Relaxed structures from a DFT study of a Si dangling bond (backed by two Si and one Ge) near the interface of SiO2 on Si0.75Ge0.25(110) strained to Si

They can include metastable forms and reference structures, such as a clean host or a free molecule. Learned potentials proposed many of the starting structures, and made any amorphous part.

A periodic cell (Ge24H5O73Si128, net moment 1 μB), relaxed in HSE06:
230
Lattice="10.8886 0 0 0 11.5491 0 -0.1192 0.8476 31.2664" pbc="T T T"
Si 1.518 0.333 0.635
Si 1.508 4.102 0.558
Si 7.96 6.088 0.63
Si 7.944 2.158 0.651
Si 2.865 6.041 0.685
Si 1.474 7.909 0.657
Si 2.738 9.887 0.721
Si 2.916 2.225 0.784
Si 6.704 8.041 0.846
Si 8.066 9.944 0.81
Si 6.627 0.228 0.875
Si 6.738 4.13 0.897
Si 0.02 0.307 2.514
Si 9.505 2.202 2.466
Si 0.014 4.127 2.459
Si 9.491 6.027 2.464
Ge 0.02 7.953 2.574
Si 9.548 9.932 2.615
Si 4.022 6.055 2.72
Si 3.991 9.911 2.71
Si 5.349 0.252 2.803
Si 4.048 2.182 2.8
Ge 5.395 4.129 2.812
Ge 5.394 7.998 2.803
Si 8.161 2.198 4.463
Si 1.282 4.167 4.49
Si 8.202 6.047 4.491
Si 1.24 0.271 4.55
Si 6.79 0.293 4.627
Si 2.667 6.051 4.61
Si 1.3 7.947 4.616
Ge 2.648 9.904 4.65
Ge 8.191 9.908 4.599
Ge 2.609 2.205 4.652
Si 6.86 4.134 4.663
Si 6.829 7.949 4.675
Si 10.85 0.247 6.511
Ge 9.464 2.173 6.478
Ge -0.022 4.155 6.495
Si 4.085 6.045 6.505
Si 9.496 6.093 6.461
Si 5.462 0.26 6.565
Ge 4.079 2.212 6.593
Si 5.474 4.149 6.558
Si 5.437 7.974 6.572
Si 10.862 7.982 6.551
Si 4.089 9.901 6.57
Si 9.514 9.891 6.58
Ge 8.124 6.066 8.419
Ge 1.347 0.269 8.47
Si 6.794 0.268 8.491
Si 2.703 2.224 8.531
Si 8.126 2.192 8.466
Si 1.336 4.109 8.479
Si 6.776 4.104 8.493
Ge 2.719 6.053 8.472
Si 1.339 8 8.474
Si 6.749 8.01 8.524
Si 2.74 9.875 8.501
Si 8.146 9.901 8.495
Si 9.49 2.189 10.388
Si -0.01 4.086 10.406
Si 4.079 6.09 10.427
Ge 9.547 6.065 10.393
Si 0.021 8.024 10.427
Si 9.515 9.902 10.408
Si -0.034 11.822 10.434
Ge 5.405 11.816 10.443
Si 4.011 2.204 10.464
Ge 5.417 4.127 10.457
Si 5.431 7.99 10.477
Si 4.036 9.862 10.468
Si 8.135 2.194 12.314
Si 1.321 4.102 12.346
Ge 2.677 6.069 12.349
Si 2.678 2.188 12.389
Si 6.785 4.095 12.408
Ge 8.137 6.055 12.379
Si 1.309 8.025 12.401
Si 6.745 7.995 12.432
Si 2.71 9.902 12.413
Ge 8.164 9.901 12.382
Si 1.347 11.805 12.351
Si 6.778 11.838 12.398
Ge 9.526 2.219 14.243
Si 4.058 2.172 14.293
Si 5.426 4.072 14.321
Si 0.014 4.156 14.291
Ge 4.103 6.069 14.327
Si 9.536 6.067 14.3
Si -0.024 7.983 14.348
Ge 0.02 11.78 14.34
Si 5.421 11.827 14.316
Si 5.429 8.038 14.391
Si 4.034 9.922 14.382
Si 9.488 9.864 14.371
Si 1.464 4.1 16.145
Si 2.783 2.169 16.25
Si 6.745 4.091 16.25
Ge 8.079 6.058 16.186
Si 6.758 11.828 16.245
Ge 8.205 2.194 16.262
Si 2.732 6.037 16.262
Si 8.08 9.91 16.255
Si 1.36 11.85 16.326
Ge 1.307 7.974 16.358
Si 6.692 8.023 16.387
Si 2.713 9.925 16.367
Si 9.521 5.939 18.042
Si 0.197 4.199 18.061
Si 4.122 2.18 18.196
Si 9.676 2.33 18.168
Si 5.453 4.105 18.216
Si 4.042 5.983 18.198
Si 10.659 7.978 18.242
Si 9.412 9.978 18.163
Si -0.027 11.816 18.249
Si 5.456 11.796 18.201
Si 5.284 7.947 18.365
Si 4.001 9.979 18.371
O 8.605 5.499 19.343
H 3.201 2.175 19.369
O 8.647 2.753 19.384
O 1.048 4.343 19.48
O 6.434 11.73 19.524
O 6.399 4.096 19.572
O 3.121 5.961 19.558
O 8.534 10.124 19.554
O 0.86 11.594 19.616
O 3.128 10.289 19.746
O 6.087 7.684 19.799
Si 7.973 4.125 19.924
Si 1.919 5.336 20.424
Si 0.287 7.928 20.519
Si 7.427 10.869 20.456
Si 1.775 10.659 20.571
O 1.03 6.558 20.989
O 1.084 9.261 20.979
H 9.862 7.958 21.185
Si 6.112 8.2 21.325
O 6.656 9.721 21.293
O 8.271 4.135 21.484
O 8.077 11.903 21.51
O 2.495 4.516 21.676
O 1.956 11.466 21.947
O 4.636 8.233 22.004
O 6.991 7.229 22.296
O 3.08 2.105 22.581
O 4.945 3.972 22.573
Si 3.35 3.688 22.738
Si 8.719 4.604 22.94
Si 7.699 0.834 23.006
O 6.609 2.015 23.012
O 9.18 6.163 23.013
Si 2.074 0.981 23.155
O 9.954 3.716 23.451
Si 8.101 7.278 23.492
O 0.698 1.688 23.634
Si 6.08 3.416 23.598
Si 4.452 8.348 23.609
O 8.421 8.869 23.668
O 9.029 1.271 23.78
O 7.359 4.385 23.81
O 7.016 11.162 23.777
O 3.222 9.302 23.981
Si 10.204 2.291 24.179
O 4.104 6.88 24.215
O 2.937 4.051 24.27
O 5.83 8.92 24.251
Si 7.232 9.716 24.413
O 2.679 11.787 24.464
H 0.397 9.202 24.83
O 0.804 10.066 24.846
O 5.343 3.276 25.042
Si 2.399 10.276 24.978
O 7.835 6.853 25.053
Si 3.9 3.805 25.558
Si 3.606 6.705 25.748
O 10.119 2.541 25.785
O 2.004 6.96 25.866
O 7.591 9.941 25.97
O 10.293 7.158 26.135
O 9.073 4.887 26.336
O 4.008 5.241 26.301
Si 8.814 6.48 26.29
O 3.273 2.698 26.533
O 2.893 10.033 26.506
H 6.637 12.262 26.478
O 4.372 7.845 26.583
Si 0.806 7.052 26.944
Si 9.472 3.449 26.957
Si 6.769 10.902 26.998
O 5.327 10.256 27.231
Si 4.081 9.267 27.295
O 8.146 2.815 27.646
O 8.139 7.033 27.645
O 1.396 1.328 27.819
O 0.878 5.796 27.926
O 1.006 8.336 27.887
Si 2.664 2.31 27.963
O 10.495 3.609 28.202
O 7.505 10.921 28.433
O 9.89 12.053 28.576
O 2.185 3.663 28.715
O 9.695 9.457 28.732
Si 0.8 4.483 28.834
O 3.851 8.861 28.85
O 3.751 1.534 28.876
Si 7.474 3.365 29.015
O 7.387 4.96 28.958
Si 7.432 6.555 29.008
Si 0.562 12.141 28.984
O 5.955 2.849 29.098
O 5.926 7.144 29.094
Si 0.368 9.206 29.069
O 1.13 10.633 29.143
Si 8.946 10.842 29.103
Si 4.812 2.108 29.946
Si 4.769 7.98 29.859
O 8.327 2.921 30.331
O 8.323 6.995 30.301
O 0.685 1.34 30.414
O 0.557 4.863 30.386
O 0.498 8.533 30.527
O 3.804 6.966 30.676
O 8.842 10.928 30.705
O 5.501 0.942 30.823
O 4.024 3.119 30.935
O 5.511 9.001 30.865
H 3.574 10.749 30.858

A periodic cell (Ge24H5O73Si128, charge -1), relaxed in HSE06:
230
Lattice="10.8886 0 0 0 11.5491 0 -0.1192 0.8476 31.2664" pbc="T T T"
Si 1.519 4.097 0.573
Si 6.453 4.147 0.62
Si 1.501 0.324 0.662
Si 7.863 2.284 0.662
Si 2.878 6.037 0.691
Si 7.894 5.976 0.651
Si 1.476 7.896 0.691
Si 2.731 9.883 0.746
Si 2.907 2.205 0.802
Si 8.049 9.942 0.828
Si 6.652 0.265 0.871
Si 6.732 8.002 0.862
Si 9.479 2.214 2.436
Si 9.472 6.019 2.443
Si -0.008 0.318 2.523
Si 0.008 4.127 2.465
Ge 0 7.942 2.588
Si 9.544 9.93 2.623
Si 4.053 6.025 2.722
Si 4.003 9.911 2.721
Si 5.35 0.259 2.791
Si 4.077 2.209 2.801
Ge 5.471 4.128 2.755
Ge 5.395 7.992 2.803
Si 1.241 0.274 4.545
Si 8.166 2.206 4.455
Si 1.288 4.167 4.486
Si 8.206 6.039 4.486
Si 6.792 0.301 4.618
Ge 2.617 2.205 4.638
Si 2.674 6.05 4.597
Si 1.303 7.944 4.615
Ge 8.184 9.908 4.602
Si 6.855 4.133 4.655
Si 6.831 7.942 4.676
Ge 2.646 9.905 4.651
Si 10.853 0.248 6.508
Ge 9.467 2.172 6.47
Ge -0.018 4.155 6.49
Si 4.087 6.044 6.497
Si 9.499 6.094 6.455
Si 5.464 0.264 6.558
Ge 4.081 2.215 6.586
Si 5.479 4.15 6.552
Si -0.023 7.983 6.551
Si 5.438 7.974 6.571
Si 4.092 9.903 6.568
Si 9.516 9.892 6.578
Ge 8.126 6.066 8.413
Ge 1.351 0.27 8.467
Si 6.797 0.271 8.485
Si 2.707 2.226 8.527
Si 8.13 2.196 8.461
Si 1.338 4.109 8.476
Si 6.775 4.106 8.49
Ge 2.722 6.053 8.465
Si 1.342 8.001 8.473
Si 6.751 8.011 8.523
Si 2.745 9.876 8.5
Si 8.149 9.902 8.493
Si 9.491 2.191 10.385
Si -0.007 4.087 10.404
Si 4.081 6.09 10.423
Ge 9.549 6.066 10.388
Si 0.024 8.026 10.426
Si 9.517 9.904 10.407
Si -0.031 11.824 10.431
Ge 5.409 11.818 10.439
Si 4.013 2.206 10.461
Ge 5.422 4.128 10.457
Si 5.435 7.99 10.477
Si 4.04 9.864 10.467
Si 8.138 2.196 12.313
Si 1.323 4.104 12.345
Ge 2.68 6.07 12.346
Si 1.349 11.807 12.349
Si 2.682 2.19 12.388
Si 6.787 4.097 12.41
Ge 8.142 6.057 12.377
Si 1.311 8.027 12.402
Si 6.748 7.996 12.433
Si 2.714 9.904 12.414
Ge 8.167 9.902 12.381
Si 6.78 11.84 12.396
Ge 9.528 2.221 14.243
Si 4.06 2.174 14.294
Si 5.429 4.074 14.323
Si 0.017 4.158 14.292
Ge 4.105 6.071 14.326
Si 9.537 6.069 14.301
Si -0.021 7.985 14.348
Ge 0.023 11.782 14.339
Si 5.424 11.83 14.316
Si 5.433 8.04 14.393
Si 4.037 9.924 14.383
Si 9.489 9.866 14.372
Si 1.467 4.103 16.147
Ge 8.082 6.06 16.189
Si 6.76 11.83 16.246
Si 2.786 2.171 16.251
Ge 8.208 2.197 16.262
Si 6.747 4.093 16.252
Si 2.735 6.039 16.263
Si 8.082 9.912 16.257
Si 1.362 11.852 16.325
Ge 1.309 7.976 16.36
Si 6.693 8.025 16.39
Si 2.717 9.927 16.37
Si 9.522 5.941 18.045
Si 0.2 4.201 18.064
Si 4.125 2.182 18.197
Si 9.677 2.333 18.168
Si 5.457 4.107 18.218
Si 4.045 5.985 18.199
Si 10.66 7.98 18.244
Si 9.414 9.982 18.165
Si -0.025 11.819 18.246
Si 5.459 11.797 18.203
Si 5.288 7.948 18.371
Si 4.003 9.98 18.375
H 3.206 2.177 19.372
O 8.651 2.755 19.387
O 8.61 5.5 19.35
O 1.049 4.346 19.484
O 6.435 11.731 19.528
O 6.402 4.098 19.574
O 3.123 5.964 19.559
O 8.54 10.133 19.559
O 0.861 11.597 19.614
O 6.09 7.681 19.805
O 3.131 10.295 19.75
Si 7.976 4.126 19.929
Si 1.921 5.34 20.426
Si 0.288 7.932 20.52
Si 7.429 10.872 20.462
Si 1.775 10.664 20.572
O 1.033 6.563 20.989
O 1.086 9.265 20.977
H 9.864 7.96 21.189
Si 6.12 8.197 21.333
O 6.661 9.72 21.293
O 8.268 4.133 21.49
O 8.074 11.909 21.517
O 2.499 4.523 21.679
O 1.95 11.475 21.946
O 4.646 8.229 22.014
O 7.003 7.226 22.299
O 3.069 2.112 22.579
O 4.944 3.968 22.576
Si 3.349 3.692 22.745
Si 8.717 4.601 22.947
Si 7.697 0.833 23.017
O 6.606 2.014 23.026
O 9.184 6.157 23.013
Si 2.067 0.986 23.158
O 9.949 3.709 23.454
Si 8.112 7.276 23.501
O 0.692 1.688 23.64
Si 6.075 3.416 23.61
Si 4.464 8.347 23.621
O 8.434 8.868 23.662
O 9.027 1.267 23.789
O 7.354 4.386 23.814
O 7.015 11.153 23.775
O 3.244 9.315 23.984
Si 10.199 2.29 24.196
O 4.105 6.882 24.224
O 2.934 4.057 24.273
O 5.85 8.906 24.255
Si 7.248 9.71 24.418
O 2.679 11.79 24.458
O 0.813 10.065 24.823
H 0.392 9.215 24.94
O 5.334 3.279 25.048
Si 2.405 10.279 24.979
O 7.851 6.854 25.06
Si 3.889 3.806 25.569
O 10.113 2.546 25.795
Si 3.605 6.712 25.761
O 2.004 6.967 25.871
O 7.627 9.94 25.965
O 10.3 7.157 26.149
O 9.075 4.889 26.348
O 4.001 5.244 26.306
Si 8.817 6.484 26.316
H 6.717 0.722 26.491
O 3.252 2.69 26.523
O 2.889 10.039 26.507
O 4.369 7.859 26.584
Si 9.464 3.449 26.98
Si 0.812 7.044 26.961
Si 6.802 10.902 26.997
O 5.336 10.286 27.15
Si 4.097 9.292 27.288
O 8.147 2.799 27.658
O 8.146 7.059 27.658
O 1.384 1.313 27.823
O 0.896 5.778 27.924
O 1.016 8.325 27.905
Si 2.661 2.285 27.963
O 10.499 3.606 28.212
O 7.507 10.875 28.443
O 9.886 12.03 28.59
O 2.189 3.642 28.71
O 3.76 1.492 28.841
Si 0.811 4.47 28.845
O 7.35 4.964 28.832
O 3.892 8.927 28.846
O 9.705 9.438 28.751
Si 7.441 3.378 29.01
Si 7.408 6.551 29.009
Si 0.558 12.129 29
O 5.929 2.833 29.057
O 5.913 7.178 29.056
Si 0.378 9.193 29.094
Si 8.947 10.818 29.127
O 1.134 10.623 29.153
Si 4.808 2.08 29.929
Si 4.772 8.001 29.859
O 8.287 2.981 30.338
O 8.293 6.944 30.314
O 0.688 1.33 30.425
O 0.576 4.858 30.391
O 0.514 8.521 30.548
O 3.739 7.02 30.626
O 8.839 10.909 30.723
O 5.529 0.939 30.81
O 3.959 3.043 30.903
O 5.52 8.986 30.89
H 3.563 10.751 30.879

A periodic cell (Ge48H11O146Si256, charge +1), relaxed in HSE06:
461
Lattice="10.8886 11.5491 0 -10.8886 11.5491 0 -0.1192 0.8476 31.2664" pbc="T T T"
Si 1.513 15.649 0.542
Si 1.505 4.101 0.556
Si -2.919 6.079 0.63
Si 1.474 7.908 0.647
Si -9.363 11.883 0.626
Si 1.496 11.879 0.631
Si -2.919 13.645 0.647
Si 7.94 13.724 0.645
Si -2.916 17.697 0.614
Si 2.865 6.037 0.684
Si -8.156 9.881 0.718
Si 2.729 9.89 0.715
Si 2.861 17.594 0.675
Si 1.458 19.453 0.652
Si -4.183 8.028 0.843
Si 6.684 8.084 0.844
Si -2.819 9.925 0.803
Si 8.074 9.965 0.801
Si -7.963 13.781 0.778
Si 2.903 13.758 0.784
Si 6.684 15.69 0.843
Si -4.278 11.74 0.882
Si 6.626 11.787 0.862
Si -3.939 15.677 1.133
Si 0.02 0.318 2.504
Si -1.39 2.207 2.464
Si 0.017 4.127 2.461
Si -1.396 6.027 2.465
Si 0.006 11.84 2.513
Si -1.379 13.759 2.507
Si 0.026 15.674 2.454
Si -1.404 17.56 2.498
Ge 0.023 7.948 2.568
Si -1.35 9.92 2.617
Ge 0.008 19.513 2.569
Si -1.346 21.492 2.614
Si 4.019 6.075 2.72
Si -6.901 9.898 2.705
Si 3.984 9.921 2.702
Si 4.024 17.598 2.711
Ge -5.491 7.992 2.801
Ge 5.392 8.009 2.81
Si -5.54 11.791 2.817
Si 5.348 11.806 2.792
Si -6.846 13.709 2.802
Si 4.048 13.737 2.795
Ge -5.519 15.677 2.845
Ge 5.406 15.679 2.818
Si 1.28 4.166 4.492
Si -2.684 6.046 4.495
Si -9.653 11.822 4.545
Si -2.732 13.737 4.491
Si 8.163 13.748 4.467
Si 1.284 15.715 4.495
Si -2.695 17.604 4.516
Si 2.668 6.047 4.617
Si 1.3 7.946 4.612
Ge -8.248 9.904 4.643
Ge -2.698 9.898 4.605
Ge 2.645 9.904 4.646
Ge 8.192 9.92 4.601
Si -4.099 11.829 4.639
Si 1.234 11.824 4.551
Si 6.784 11.848 4.622
Ge 2.61 13.752 4.649
Si 2.668 17.6 4.602
Si 1.292 19.489 4.616
Si -4.063 7.942 4.678
Si 6.828 7.962 4.681
Ge -8.28 13.756 4.661
Si -4.013 15.681 4.699
Si 6.86 15.684 4.665
Si -0.036 0.249 6.512
Ge -1.425 2.171 6.481
Ge -0.022 4.153 6.499
Si -1.393 6.091 6.465
Si 4.08 6.051 6.512
Si -0.038 11.789 6.515
Ge -1.418 13.718 6.498
Ge -0.021 15.703 6.498
Si -1.39 17.642 6.479
Si 4.08 17.593 6.503
Si -5.455 7.971 6.573
Si -0.024 7.978 6.551
Si 5.434 7.978 6.576
Si -6.807 9.894 6.569
Si -1.374 9.886 6.584
Si 4.085 9.906 6.569
Si -5.432 11.803 6.573
Si 5.46 11.812 6.563
Ge -6.813 13.753 6.602
Ge 4.077 13.761 6.593
Si -5.431 15.696 6.572
Si 5.471 15.698 6.556
Si -0.028 19.534 6.554
Si -1.375 21.444 6.582
Ge -2.766 6.065 8.422
Ge -2.769 17.617 8.43
Si 1.334 4.11 8.482
Ge 2.715 6.055 8.479
Si -4.142 8.008 8.525
Si 1.337 8.001 8.476
Si 6.748 8.014 8.527
Si -8.151 9.875 8.503
Si -2.743 9.896 8.497
Si 2.739 9.875 8.503
Si 8.146 9.903 8.496
Ge -9.544 11.817 8.473
Si -4.097 11.812 8.497
Ge 1.347 11.818 8.475
Si 6.791 11.819 8.491
Si -2.768 13.737 8.476
Si 8.124 13.742 8.468
Si -8.19 13.772 8.539
Si 2.702 13.773 8.532
Si -4.112 15.653 8.499
Si 1.336 15.659 8.483
Si 6.773 15.653 8.492
Ge 2.717 17.603 8.472
Si 1.337 19.549 8.477
Si -1.4 2.19 10.39
Si -0.012 4.086 10.408
Ge -1.343 6.065 10.396
Si 4.079 6.091 10.431
Si 0.019 8.024 10.429
Si -1.376 9.901 10.411
Ge -5.486 11.813 10.448
Si -0.037 11.82 10.437
Ge 5.404 11.816 10.444
Si -1.399 13.737 10.395
Si -0.013 15.635 10.408
Ge -1.342 17.614 10.401
Si 4.078 17.638 10.428
Si 0.018 19.574 10.429
Si -1.377 21.452 10.411
Si -0.037 23.371 10.437
Si -5.459 7.988 10.478
Si 5.429 7.99 10.48
Si -6.855 9.86 10.47
Si 4.034 9.863 10.47
Si -6.879 13.751 10.468
Si 4.01 13.753 10.465
Ge -5.476 15.675 10.461
Ge 5.416 15.675 10.457
Si 1.32 4.102 12.348
Si -2.756 13.743 12.319
Si 8.133 13.744 12.315
Si 1.32 15.651 12.346
Ge 2.676 17.617 12.349
Ge -2.753 6.056 12.381
Ge 2.676 6.068 12.352
Si -4.144 7.994 12.432
Si 1.308 8.024 12.402
Si 6.744 7.996 12.434
Si -8.182 9.901 12.415
Ge -2.726 9.901 12.385
Si 2.707 9.902 12.415
Ge 8.162 9.903 12.385
Si -9.544 11.805 12.353
Si -4.112 11.837 12.401
Si 1.345 11.805 12.354
Si 6.776 11.839 12.399
Si -8.213 13.736 12.393
Si 2.676 13.737 12.39
Si -4.104 15.644 12.41
Si 6.784 15.644 12.408
Ge -2.754 17.605 12.384
Si 1.308 19.573 12.403
Ge -1.364 2.218 14.244
Ge -1.364 13.767 14.246
Si 0.011 4.155 14.291
Si -1.355 6.066 14.302
Ge 4.102 6.068 14.329
Si -0.025 7.981 14.348
Si -5.471 11.826 14.319
Ge 0.018 11.781 14.342
Si 5.419 11.827 14.318
Si -6.832 13.721 14.296
Si 4.057 13.721 14.294
Si -5.466 15.621 14.322
Si 5.424 15.621 14.32
Si 0.011 15.705 14.29
Si -1.355 17.615 14.303
Ge 4.102 17.617 14.326
Si -0.026 19.531 14.348
Ge 0.018 23.33 14.342
Si -5.462 8.037 14.389
Si 5.426 8.037 14.391
Si -6.856 9.921 14.382
Si -1.401 9.864 14.372
Si 4.033 9.922 14.383
Si -1.402 21.413 14.372
Si 1.462 4.1 16.146
Si 1.462 15.649 16.143
Ge -2.81 6.058 16.188
Si -4.13 11.826 16.244
Si 6.759 11.827 16.245
Si 2.781 13.72 16.249
Si 6.744 15.639 16.25
Ge -2.812 17.607 16.188
Si 2.73 6.036 16.265
Si -2.811 9.908 16.253
Si 8.077 9.908 16.254
Si -9.529 11.851 16.327
Si 1.36 11.851 16.326
Si -8.108 13.72 16.251
Ge -2.685 13.743 16.263
Ge 8.204 13.744 16.262
Si -4.145 15.639 16.251
Si 2.73 17.586 16.261
Si -4.198 8.02 16.384
Ge 1.306 7.973 16.359
Si 6.689 8.021 16.386
Si -8.179 9.925 16.366
Si 2.71 9.925 16.366
Ge 1.305 19.522 16.359
Si -1.368 5.939 18.044
Si -1.369 17.489 18.042
Si 0.196 4.198 18.065
Si 0.194 15.748 18.059
Si -1.213 2.33 18.17
Si 4.042 5.981 18.201
Si -0.231 7.977 18.243
Si -1.477 9.977 18.161
Si -5.435 11.795 18.199
Si -0.028 11.816 18.249
Si 5.454 11.796 18.2
Si -6.767 13.729 18.197
Si 4.121 13.729 18.195
Si -1.213 13.879 18.169
Si -5.437 15.653 18.219
Si 5.45 15.654 18.217
Si 4.042 17.532 18.197
Si -0.232 19.527 18.243
Si -1.48 21.526 18.164
Si -0.03 23.364 18.249
Si -5.606 7.946 18.361
Si 5.281 7.946 18.364
Si -6.89 9.977 18.369
Si 3.999 9.978 18.369
O -2.284 5.498 19.344
O -2.283 17.048 19.344
H -7.69 13.719 19.369
H 3.197 13.721 19.367
O -2.243 14.301 19.384
O 8.642 14.3 19.381
O 1.049 4.343 19.482
O -4.456 11.729 19.521
O 6.43 11.73 19.523
O 1.048 15.893 19.475
O 3.122 5.96 19.561
O -2.356 10.122 19.55
O 8.53 10.124 19.554
O -10.033 11.59 19.616
O 0.857 11.593 19.617
O -4.49 15.646 19.574
O 6.396 15.647 19.571
O 3.118 17.514 19.555
O -7.763 10.287 19.743
O 3.126 10.288 19.744
O -4.799 7.686 19.792
O 6.086 7.686 19.797
Si -2.918 4.124 19.923
Si -2.915 15.673 19.924
Si 1.918 5.337 20.426
Si 1.917 16.885 20.42
Si 0.286 7.93 20.52
Si -3.462 10.868 20.453
Si 7.424 10.869 20.456
Si 0.287 19.476 20.52
Si -9.115 10.656 20.569
Si 1.774 10.659 20.57
O 1.029 6.559 20.989
O 1.084 9.262 20.982
O 1.028 18.105 20.989
O 1.085 20.808 20.982
H -1.029 7.961 21.185
H -1.027 19.507 21.186
Si -4.776 8.2 21.319
Si 6.109 8.201 21.323
O -4.232 9.721 21.291
O 6.653 9.722 21.295
O -2.62 4.131 21.484
O -2.809 11.903 21.505
O 8.075 11.903 21.51
O -2.614 15.683 21.485
O 2.494 4.521 21.682
O 2.497 16.061 21.668
O -8.931 11.466 21.944
O 1.96 11.467 21.946
O -6.252 8.232 21.997
O 4.633 8.232 22.003
O -3.898 7.227 22.29
O -3.901 18.778 22.295
O -7.809 13.656 22.577
O 3.087 13.655 22.584
O -5.944 15.523 22.576
O 4.947 15.525 22.57
Si -7.538 15.238 22.739
Si 3.353 15.239 22.733
Si -2.169 4.603 22.937
Si -2.166 16.153 22.939
O -1.708 6.162 23.009
Si -3.187 12.384 22.999
Si 7.697 12.385 23.005
O -4.277 13.565 23.007
O 6.607 13.566 23.013
O -1.709 17.713 23.015
Si -8.815 12.531 23.15
Si 2.08 12.53 23.153
O -0.933 3.717 23.45
Si -2.787 7.278 23.484
O -0.931 15.268 23.455
Si -2.79 18.829 23.489
O 0.699 1.688 23.631
Si 4.447 8.346 23.607
Si -6.435 8.35 23.601
O 0.704 13.237 23.634
Si -4.805 14.965 23.595
Si 6.081 14.969 23.596
O -2.465 8.868 23.661
O -2.472 20.419 23.672
O -3.528 4.386 23.81
O -3.868 11.164 23.775
O 7.015 11.165 23.779
O -1.856 12.822 23.772
O 9.028 12.822 23.779
O -3.527 15.933 23.81
O -7.667 9.302 23.973
O 3.212 9.293 23.981
Si -0.684 2.291 24.175
O 4.107 6.878 24.216
O -5.058 8.923 24.244
Si -0.681 13.838 24.173
O 4.109 18.432 24.211
O 2.94 4.045 24.275
O 5.822 8.924 24.252
O 2.936 15.61 24.262
Si -3.654 9.716 24.404
Si 7.225 9.718 24.413
O -8.209 11.79 24.46
O 2.682 11.784 24.463
H 0.41 20.743 24.748
H 0.397 9.203 24.794
O 0.803 21.61 24.839
O 0.801 10.067 24.86
O -3.055 6.853 25.046
Si -8.491 10.277 24.966
Si 2.397 10.274 24.975
O -5.538 14.821 25.042
O 5.342 14.831 25.04
O -3.055 18.401 25.052
Si 3.897 15.361 25.549
Si -6.981 15.35 25.557
Si 3.607 6.698 25.747
Si 3.609 18.26 25.743
O -0.768 2.542 25.783
O -0.769 14.081 25.783
O 2.005 6.946 25.865
O 2.006 18.519 25.858
O -3.293 9.938 25.963
O 7.578 9.941 25.973
O -0.597 7.152 26.129
O -0.596 18.707 26.14
O -1.824 4.887 26.337
O 4.016 5.237 26.302
Si -2.078 6.48 26.282
O -1.81 16.432 26.327
O 4.003 16.795 26.3
Si -2.07 18.023 26.279
O -8.002 10.036 26.498
O 2.898 10.036 26.505
H -4.224 12.27 26.474
H 6.598 12.256 26.475
O -7.6 14.246 26.543
O 3.263 14.251 26.519
O 4.367 7.837 26.591
O -6.515 7.851 26.58
Si 0.804 7.049 26.937
Si -1.408 14.998 26.948
Si 0.812 18.601 26.937
Si -1.42 3.448 26.951
Si -4.114 10.904 26.985
Si 6.755 10.9 27
O -5.566 10.277 27.204
Si -6.806 9.279 27.278
Si 4.072 9.258 27.298
O 5.328 10.234 27.269
O -2.751 7.042 27.636
O -2.742 14.385 27.648
O 8.143 14.358 27.64
O -2.752 18.552 27.644
O -9.486 12.877 27.816
O 1.392 12.872 27.814
O 0.873 5.805 27.937
O 1.004 8.339 27.873
Si 2.665 13.85 27.948
O 0.892 17.337 27.912
O 1.007 19.877 27.894
Si -8.225 13.865 27.965
O -0.397 3.609 28.199
O -0.391 15.157 28.199
O -3.39 10.911 28.43
O 7.506 10.938 28.429
O -1.005 12.048 28.566
O 9.895 12.059 28.571
O 2.182 3.667 28.719
O -1.197 9.45 28.737
O 2.19 15.197 28.716
O -1.198 21.01 28.721
Si 0.793 4.485 28.832
O -7.025 8.887 28.839
O 3.761 13.063 28.844
Si 0.81 16.028 28.822
O -3.495 4.963 28.941
O 3.828 8.844 28.855
O -7.148 13.093 28.897
Si -3.457 6.559 28.996
Si -10.322 12.142 28.978
Si 0.556 12.137 28.976
Si -3.409 14.912 29.019
Si 7.47 14.917 29.003
O -3.532 16.507 29.036
Si -3.461 18.104 29.006
O -4.965 7.146 29.09
Si 0.368 9.201 29.06
O 1.124 10.631 29.146
Si -1.948 10.836 29.095
Si 8.947 10.85 29.091
O -4.917 14.378 29.117
O 5.949 14.407 29.1
O -4.958 18.7 29.108
Si 0.363 20.756 29.063
O 1.127 22.181 29.145
Si -6.122 7.992 29.844
Si 4.762 7.984 29.859
Si 4.81 13.636 29.925
Si -6.077 13.656 29.955
O -2.571 6.993 30.296
O -2.548 14.468 30.337
O 8.32 14.478 30.325
O -2.563 18.553 30.298
O 0.553 4.857 30.39
O -10.197 12.893 30.409
O 0.67 12.887 30.409
O 0.559 16.411 30.375
O 0.506 8.52 30.517
O 0.479 20.083 30.526
O 3.834 6.952 30.698
O -2.05 10.937 30.699
O 8.848 10.928 30.697
O 3.779 18.541 30.654
H 3.561 10.769 30.849
O -5.403 12.481 30.834
O 5.515 12.476 30.801
O -5.377 8.997 30.865
O 5.503 9.017 30.858
H -7.326 10.727 30.85
O 3.996 14.613 30.925
O -6.825 14.694 30.953
H 5.589 16.578 30.996
